Relaxed point defects in Re5B6 (P63/mmc)

Each is one defect in a periodic cell, named by the atoms that it adds and removes. Nearby atoms may have rearranged, and its site needn't be the most stable one. Unless it was free, the lattice is the bulk crystal's, which may come from another functional.

One Re vacancy (B108Re89), relaxed in r2SCAN:
197
Lattice="-8.6813 0 0 4.3407 -7.5183 0 0 0 30.8346" pbc="T T T"
B 0 -6.691 0.349
B -5.78 -1.666 0.349
B -2.901 -1.666 0.349
B -2.919 -6.668 0.354
B 2.919 -6.668 0.354
B -4.341 -4.206 0.354
B -1.456 -4.182 0.365
B 1.456 -4.182 0.365
B 0 -1.66 0.365
Re -1.434 -5.85 1.863
Re 1.434 -5.85 1.863
Re -5.792 -3.329 1.863
Re -2.889 -3.329 1.863
Re 0 -3.341 1.862
Re -7.226 -0.846 1.863
Re -4.341 -0.835 1.866
Re -1.456 -0.846 1.863
B 0 -6.684 3.338
B -2.991 -6.627 3.281
B 2.991 -6.627 3.281
B -4.341 -4.289 3.281
B -1.455 -4.182 3.315
B 1.455 -4.182 3.315
B -5.786 -1.67 3.338
B -2.895 -1.67 3.338
B 0 -1.661 3.315
Re -4.341 -5.848 4.829
Re -1.461 -5.849 4.772
Re 1.461 -5.849 4.772
Re -5.779 -3.352 4.772
Re -2.902 -3.352 4.772
Re 0 -3.341 4.779
Re -7.24 -0.823 4.772
Re -4.341 -0.835 4.782
Re -1.442 -0.823 4.772
B 0 -6.675 6.24
B -1.449 -4.178 6.237
B 1.449 -4.178 6.237
B -5.794 -1.674 6.24
B -2.887 -1.674 6.24
B 0 -1.668 6.237
B -2.887 -6.687 6.253
B 2.887 -6.687 6.253
B -4.341 -4.169 6.253
Re -4.341 -5.848 7.72
Re -1.445 -5.845 7.708
Re 1.445 -5.845 7.708
Re -5.791 -3.342 7.708
Re -2.891 -3.342 7.708
Re 0 -3.341 7.699
Re -7.236 -0.838 7.708
Re -4.341 -0.835 7.704
Re -1.445 -0.838 7.708
B -2.893 -6.683 9.167
B 0 -6.684 9.165
B 2.893 -6.683 9.167
B -4.341 -4.176 9.167
B -1.446 -4.176 9.163
B 1.446 -4.176 9.163
B -5.786 -1.67 9.165
B -2.895 -1.67 9.165
B 0 -1.672 9.163
Re -4.341 -5.848 10.636
Re -1.446 -5.847 10.634
Re 1.446 -5.847 10.634
Re -5.788 -3.341 10.634
Re -2.893 -3.341 10.634
Re 0 -3.341 10.633
Re -7.234 -0.836 10.634
Re -4.341 -0.835 10.631
Re -1.447 -0.836 10.634
B -2.893 -6.684 12.085
B 0 -6.683 12.085
B 2.893 -6.684 12.085
B -4.341 -4.176 12.085
B -1.447 -4.177 12.084
B 1.447 -4.177 12.084
B -5.787 -1.671 12.085
B -2.894 -1.671 12.085
B 0 -1.67 12.084
Re -4.341 -5.848 13.557
Re -1.447 -5.848 13.556
Re 1.447 -5.848 13.556
Re -5.787 -3.341 13.556
Re -2.894 -3.341 13.556
Re 0 -3.341 13.555
Re -7.234 -0.835 13.556
Re -4.341 -0.835 13.556
Re -1.448 -0.835 13.556
B -2.894 -6.683 15.058
B 0 -6.682 15.059
B 2.894 -6.683 15.058
B -4.341 -4.177 15.058
B -1.447 -4.177 15.058
B 1.447 -4.177 15.058
B -5.788 -1.671 15.059
B -2.893 -1.671 15.059
B 0 -1.671 15.058
B -4.341 -5.848 15.775
B -1.447 -5.847 15.775
B 1.447 -5.847 15.775
B -5.788 -3.342 15.775
B -2.894 -3.342 15.775
B 0 -3.341 15.774
B -7.235 -0.835 15.775
B -4.341 -0.835 15.775
B -1.447 -0.835 15.775
Re -2.894 -6.683 17.278
Re 0 -6.683 17.278
Re 2.894 -6.683 17.278
Re -4.341 -4.177 17.278
Re -1.447 -4.177 17.278
Re 1.447 -4.177 17.278
Re -5.787 -1.671 17.278
Re -2.894 -1.671 17.278
Re 0 -1.671 17.278
B -4.341 -5.848 18.746
B -1.447 -5.848 18.749
B 1.447 -5.848 18.749
B -5.787 -3.342 18.749
B -2.894 -3.342 18.749
B 0 -3.341 18.749
B -7.235 -0.835 18.749
B -4.341 -0.835 18.75
B -1.447 -0.835 18.749
Re -2.894 -6.683 20.203
Re 0 -6.683 20.202
Re 2.894 -6.683 20.203
Re -4.341 -4.177 20.203
Re -1.447 -4.177 20.202
Re 1.447 -4.177 20.202
Re -5.787 -1.671 20.202
Re -2.894 -1.671 20.202
Re 0 -1.671 20.202
B -4.341 -5.848 21.668
B -1.447 -5.848 21.669
B 1.447 -5.848 21.669
B -5.787 -3.341 21.669
B -2.894 -3.341 21.669
B 0 -3.341 21.668
B -7.234 -0.835 21.669
B -4.341 -0.835 21.669
B -1.447 -0.835 21.669
Re -2.894 -6.683 23.129
Re 0 -6.683 23.129
Re 2.894 -6.683 23.129
Re -4.341 -4.177 23.129
Re -1.447 -4.177 23.128
Re 1.447 -4.177 23.128
Re -5.788 -1.671 23.129
Re -2.894 -1.671 23.129
Re 0 -1.671 23.128
B -4.341 -5.848 24.591
B -1.446 -5.846 24.586
B 1.446 -5.846 24.586
B -5.789 -3.341 24.586
B -2.892 -3.341 24.586
B 0 -3.341 24.589
B -7.235 -0.837 24.586
B -4.341 -0.835 24.587
B -1.446 -0.837 24.586
Re -2.893 -6.684 26.054
Re 0 -6.682 26.054
Re 2.893 -6.684 26.054
Re -4.341 -4.176 26.054
Re -1.446 -4.176 26.055
Re 1.446 -4.176 26.055
Re -5.788 -1.671 26.054
Re -2.893 -1.671 26.054
Re 0 -1.672 26.055
B -4.341 -5.848 27.48
B -1.45 -5.847 27.51
B 1.45 -5.847 27.51
B -5.787 -3.345 27.51
B -2.895 -3.345 27.51
B 0 -3.341 27.504
B -7.237 -0.833 27.51
B -4.341 -0.835 27.506
B -1.445 -0.833 27.51
Re -2.907 -6.675 28.991
Re 0 -6.681 28.971
Re 2.907 -6.675 28.991
Re -4.341 -4.192 28.991
Re -1.445 -4.175 28.978
Re 1.445 -4.175 28.978
Re -5.789 -1.671 28.971
Re -2.892 -1.671 28.971
Re 0 -1.673 28.978
B -1.452 -5.852 30.485
B 1.452 -5.852 30.485
B -4.341 -5.848 30.482
B -5.782 -3.344 30.485
B -2.9 -3.344 30.485
B 0 -3.341 30.482
B -7.233 -0.829 30.485
B -4.341 -0.835 30.465
B -1.448 -0.829 30.485

One B vacancy (B107Re90), relaxed in r2SCAN:
197
Lattice="-8.6813 0 0 4.3407 -7.5183 0 0 0 30.8346" pbc="T T T"
B -2.894 -6.683 0.354
B 0 -6.683 0.356
B 2.894 -6.683 0.354
B -4.341 -4.177 0.354
B -1.447 -4.177 0.355
B 1.447 -4.177 0.355
B -5.787 -1.671 0.356
B -2.894 -1.671 0.356
B 0 -1.67 0.355
Re -4.341 -5.848 1.859
Re -1.446 -5.848 1.858
Re 1.446 -5.848 1.858
Re -5.787 -3.341 1.858
Re -2.894 -3.341 1.858
Re 0 -3.341 1.857
Re -7.234 -0.836 1.858
Re -4.341 -0.835 1.857
Re -1.448 -0.836 1.858
B -2.895 -6.682 3.328
B 0 -6.683 3.329
B 2.895 -6.682 3.328
B -4.341 -4.178 3.328
B -1.447 -4.177 3.328
B 1.447 -4.177 3.328
B -5.788 -1.671 3.329
B -2.894 -1.671 3.329
B 0 -1.67 3.328
Re -4.341 -5.848 4.779
Re -1.446 -5.848 4.781
Re 1.446 -5.848 4.781
Re -5.787 -3.341 4.781
Re -2.894 -3.341 4.781
Re 0 -3.341 4.781
Re -7.234 -0.836 4.781
Re -4.341 -0.835 4.78
Re -1.448 -0.836 4.781
B -2.894 -6.683 6.248
B 0 -6.683 6.248
B 2.894 -6.683 6.248
B -4.341 -4.177 6.248
B -1.447 -4.177 6.248
B 1.447 -4.177 6.248
B -5.787 -1.671 6.248
B -2.894 -1.671 6.248
B 0 -1.671 6.248
Re -4.341 -5.848 7.701
Re -1.446 -5.847 7.706
Re 1.446 -5.847 7.706
Re -5.788 -3.341 7.706
Re -2.893 -3.341 7.706
Re 0 -3.341 7.707
Re -7.234 -0.836 7.706
Re -4.341 -0.835 7.707
Re -1.447 -0.836 7.706
B -2.893 -6.683 9.167
B 0 -6.684 9.168
B 2.893 -6.683 9.167
B -4.341 -4.176 9.167
B -1.447 -4.177 9.17
B 1.447 -4.177 9.17
B -5.787 -1.67 9.168
B -2.895 -1.67 9.168
B 0 -1.671 9.17
Re -4.341 -5.848 10.623
Re -1.446 -5.846 10.633
Re 1.446 -5.846 10.633
Re -5.789 -3.341 10.633
Re -2.892 -3.341 10.633
Re 0 -3.341 10.636
Re -7.235 -0.837 10.633
Re -4.341 -0.835 10.635
Re -1.446 -0.837 10.633
B -2.898 -6.681 12.086
B 0 -6.681 12.09
B 2.898 -6.681 12.086
B -4.341 -4.181 12.086
B -1.448 -4.178 12.09
B 1.448 -4.178 12.09
B -5.789 -1.672 12.09
B -2.892 -1.672 12.09
B 0 -1.669 12.09
Re -4.341 -5.848 13.536
Re -1.448 -5.846 13.562
Re 1.448 -5.846 13.562
Re -5.789 -3.343 13.562
Re -2.893 -3.343 13.562
Re 0 -3.341 13.564
Re -7.237 -0.835 13.562
Re -4.341 -0.835 13.56
Re -1.445 -0.835 13.562
B -2.906 -6.676 15.068
B 0 -6.681 15.066
B 2.906 -6.676 15.068
B -4.341 -4.191 15.068
B -1.447 -4.177 15.063
B 1.447 -4.177 15.063
B -5.789 -1.672 15.066
B -2.892 -1.672 15.066
B 0 -1.671 15.063
B -1.451 -5.852 15.782
B 1.451 -5.852 15.782
B -4.341 -5.848 15.793
B -5.782 -3.343 15.782
B -2.9 -3.343 15.782
B 0 -3.341 15.78
B -7.233 -0.829 15.782
B -4.341 -0.835 15.78
B -1.448 -0.829 15.782
Re -2.891 -6.685 17.261
Re 0 -6.684 17.289
Re 2.891 -6.685 17.261
Re -4.341 -4.173 17.261
Re -1.453 -4.18 17.286
Re 1.453 -4.18 17.286
Re -5.787 -1.67 17.289
Re -2.894 -1.67 17.289
Re 0 -1.664 17.286
B -1.483 -5.857 18.752
B 1.483 -5.857 18.752
B -5.761 -3.368 18.752
B -2.92 -3.368 18.752
B 0 -3.341 18.751
B -7.244 -0.8 18.752
B -4.341 -0.835 18.752
B -1.437 -0.8 18.752
Re -2.9 -6.679 20.226
Re 0 -6.682 20.202
Re 2.9 -6.679 20.226
Re -4.341 -4.184 20.226
Re -1.451 -4.179 20.202
Re 1.451 -4.179 20.202
Re -5.788 -1.671 20.202
Re -2.893 -1.671 20.202
Re 0 -1.666 20.202
B -1.45 -5.852 21.662
B 1.45 -5.852 21.662
B -4.341 -5.848 21.662
B -5.783 -3.342 21.662
B -2.899 -3.342 21.662
B 0 -3.341 21.669
B -7.232 -0.831 21.662
B -4.341 -0.835 21.665
B -1.449 -0.831 21.662
Re -2.892 -6.684 23.13
Re 0 -6.684 23.123
Re 2.892 -6.684 23.13
Re -4.341 -4.175 23.13
Re -1.447 -4.177 23.126
Re 1.447 -4.177 23.126
Re -5.786 -1.67 23.123
Re -2.895 -1.67 23.123
Re 0 -1.671 23.126
B -4.341 -5.848 24.58
B -1.446 -5.846 24.583
B 1.446 -5.846 24.583
B -5.789 -3.341 24.583
B -2.892 -3.341 24.583
B 0 -3.341 24.584
B -7.235 -0.837 24.583
B -4.341 -0.835 24.583
B -1.446 -0.837 24.583
Re -2.891 -6.684 26.048
Re 0 -6.683 26.049
Re 2.891 -6.684 26.048
Re -4.341 -4.174 26.048
Re -1.445 -4.176 26.047
Re 1.445 -4.176 26.047
Re -5.787 -1.67 26.049
Re -2.894 -1.67 26.049
Re 0 -1.672 26.047
B -4.341 -5.848 27.501
B -1.447 -5.847 27.501
B 1.447 -5.847 27.501
B -5.788 -3.342 27.501
B -2.893 -3.342 27.501
B 0 -3.341 27.5
B -7.235 -0.836 27.501
B -4.341 -0.835 27.501
B -1.446 -0.836 27.501
Re -2.893 -6.683 28.969
Re 0 -6.683 28.972
Re 2.893 -6.683 28.969
Re -4.341 -4.176 28.969
Re -1.446 -4.176 28.969
Re 1.446 -4.176 28.969
Re -5.788 -1.671 28.972
Re -2.894 -1.671 28.972
Re 0 -1.672 28.969
B -4.341 -5.848 30.474
B -1.447 -5.848 30.473
B 1.447 -5.848 30.473
B -5.787 -3.342 30.473
B -2.894 -3.342 30.473
B 0 -3.341 30.473
B -7.235 -0.835 30.473
B -4.341 -0.835 30.473
B -1.447 -0.835 30.473
